Relaxed surfaces of Pr4Cu3Bi8 (P-42m)

Miller indices refer to the conventional cell with roughly a = 6.4 Å, c = 10.0 Å. A slab's termination, or an adsorbate's site, needn't be the most stable one. Unless it was free, the lattice is the bulk crystal's, which may come from another functional.

A (001) slab with Bi24 beyond the crystal's formula (Bi40Cu6Pr8), relaxed in r2SCAN:
54
Lattice="6.4721 0 0 0 12.9442 0 0 0 32.5395" pbc="T T F"
Bi 3.711 9.748 8.347
Bi 3.678 0.16 8.368
Bi 0.31 3.232 8.381
Bi 3.712 3.277 8.35
Bi 0.597 6.353 8.421
Bi 3.677 6.632 8.371
Bi 0.308 9.703 8.38
Bi 0.599 12.823 8.419
Bi 4.079 0.343 11.416
Bi 0.132 2.848 11.425
Bi 3.341 3.588 11.404
Bi 4.08 6.815 11.417
Bi 0.133 9.32 11.425
Bi 3.341 10.06 11.402
Bi 0.834 6.107 11.452
Bi 0.832 12.579 11.45
Pr 2.135 1.619 13.948
Pr 5.316 4.804 13.911
Pr 2.136 8.089 13.948
Pr 5.315 11.274 13.912
Bi 5.366 1.558 14.765
Bi 2.078 4.845 14.824
Bi 5.366 8.034 14.774
Bi 2.078 11.321 14.814
Cu 0.403 3.235 16.269
Cu 3.817 3.252 16.27
Cu 3.731 6.454 16.271
Cu 0.422 9.707 16.269
Cu 3.796 9.724 16.271
Cu 3.731 12.927 16.267
Bi 2.091 1.625 17.703
Bi 2.091 8.093 17.713
Bi 5.379 4.914 17.788
Bi 5.38 11.383 17.778
Pr 5.326 1.667 18.621
Pr 2.144 4.849 18.598
Pr 5.325 8.143 18.621
Pr 2.145 11.325 18.598
Bi 0.848 0.368 21.085
Bi 3.352 2.883 21.135
Bi 0.138 3.623 21.119
Bi 4.091 6.132 21.122
Bi 0.846 6.839 21.085
Bi 3.353 9.356 21.137
Bi 0.141 10.095 21.118
Bi 4.093 12.603 21.121
Bi 0.595 0.125 24.114
Bi 0.594 6.597 24.114
Bi 0.311 3.224 24.166
Bi 3.697 3.216 24.19
Bi 3.691 6.308 24.17
Bi 0.31 9.697 24.165
Bi 3.697 9.689 24.193
Bi 3.693 12.78 24.169

A (001) slab with Bi4 beyond the crystal's formula (Bi12Cu3Pr4), relaxed in r2SCAN:
19
Lattice="6.4721 0 0 0 6.4721 0 0 0 25.4816" pbc="T T F"
Bi 3.236 3.236 7.732
Bi 0 0 7.766
Bi 3.236 0 7.81
Bi 0 3.236 7.81
Pr 4.831 1.641 10.43
Pr 1.641 4.831 10.43
Bi 1.588 1.588 11.317
Bi 4.884 4.884 11.317
Cu 3.236 0 12.741
Cu 0 3.236 12.741
Cu 3.236 3.236 12.741
Bi 4.884 1.588 14.164
Bi 1.588 4.884 14.164
Pr 1.641 1.641 15.052
Pr 4.831 4.831 15.052
Bi 0 0 17.716
Bi 3.236 0 17.671
Bi 0 3.236 17.671
Bi 3.236 3.236 17.75

A (001) slab with Bi10 beyond the crystal's formula (Bi26Cu6Pr8), relaxed in r2SCAN:
40
Lattice="9.153 0 0 0 9.153 0 0 0 32.5395" pbc="T T F"
Bi 4.551 2.267 9.282
Bi 9.136 4.558 11.123
Bi 9.133 9.139 11.158
Bi 2.183 2.291 11.342
Bi 6.948 2.281 11.341
Bi 4.556 4.65 11.323
Bi 2.278 6.856 11.254
Bi 6.855 6.867 11.26
Bi 4.561 9.05 11.319
Pr 9.141 6.823 13.88
Pr 4.567 2.255 13.951
Pr 9.138 2.295 14.02
Pr 4.567 6.876 14.043
Bi 6.813 4.558 14.802
Bi 2.226 9.135 14.816
Bi 2.297 4.557 14.856
Bi 6.886 9.135 14.861
Cu 4.527 0.049 16.27
Cu 2.327 2.25 16.27
Cu 6.866 2.3 16.277
Cu 9.095 4.634 16.27
Cu 6.92 6.809 16.27
Cu 2.276 6.864 16.262
Bi 0.019 2.279 17.683
Bi 4.594 2.351 17.724
Bi 4.595 6.844 17.678
Bi 0.018 6.917 17.738
Pr 6.854 0.009 18.496
Pr 2.281 4.592 18.519
Pr 2.322 0.009 18.588
Pr 6.906 4.588 18.659
Bi 4.679 0.015 21.22
Bi 9.08 0.02 21.216
Bi 2.286 2.394 21.198
Bi 2.296 6.781 21.199
Bi 6.873 2.299 21.285
Bi 6.862 6.874 21.28
Bi 0.019 4.594 21.417
Bi 4.59 4.596 21.381
Bi 2.31 0.026 23.257

A (001) slab with Bi8Cu3Pr2 beyond the crystal's formula (Bi32Cu12Pr14), relaxed in r2SCAN:
58
Lattice="6.4721 0 0 0 12.9442 0 0 0 35.4033" pbc="T T F"
Bi 0.028 6.508 7.906
Bi 3.334 6.891 7.859
Bi 6.388 9.471 7.869
Bi 3.07 9.862 7.957
Pr 4.895 4.994 10.613
Pr 1.601 8.107 10.552
Pr 4.853 11.277 10.567
Bi 5.058 1.653 11.16
Bi 1.617 11.581 11.236
Bi 1.695 4.842 11.269
Bi 4.887 8.159 11.478
Cu 3.3 0.238 12.619
Cu 3.166 2.973 12.558
Cu 0.092 3.232 12.678
Cu 0.198 9.821 12.743
Cu 3.022 9.753 12.722
Cu 3.186 6.522 12.78
Bi 4.823 4.827 14.096
Bi 4.829 11.335 14.068
Bi 1.527 1.539 14.153
Bi 1.556 8.048 14.272
Pr 4.817 1.63 14.997
Pr 1.616 4.802 15.015
Pr 4.812 8.117 15.071
Pr 1.619 11.332 15.078
Bi 3.224 0.015 17.693
Bi 6.435 0.007 17.697
Bi 3.209 3.236 17.702
Bi 6.442 3.236 17.702
Bi 3.224 6.457 17.71
Bi 6.435 6.465 17.706
Bi 3.24 9.708 17.702
Bi 6.454 9.708 17.702
Pr 1.619 8.084 20.325
Pr 4.812 11.299 20.332
Pr 1.616 1.67 20.388
Pr 4.817 4.842 20.406
Bi 1.556 11.368 21.132
Bi 4.823 1.645 21.307
Bi 1.527 4.933 21.25
Bi 4.829 8.082 21.335
Cu 3.186 12.895 22.623
Cu 0.092 3.24 22.725
Cu 0.198 9.596 22.66
Cu 3.022 9.664 22.682
Cu 3.166 3.499 22.845
Cu 3.3 6.234 22.784
Bi 4.887 11.257 23.925
Bi 1.695 1.63 24.134
Bi 5.058 4.819 24.244
Bi 1.617 7.835 24.167
Pr 4.895 1.478 24.79
Pr 4.853 8.14 24.836
Pr 1.601 11.309 24.851
Bi 3.07 9.554 27.447
Bi 6.388 9.945 27.535
Bi 3.334 12.525 27.544
Bi 0.028 12.908 27.497
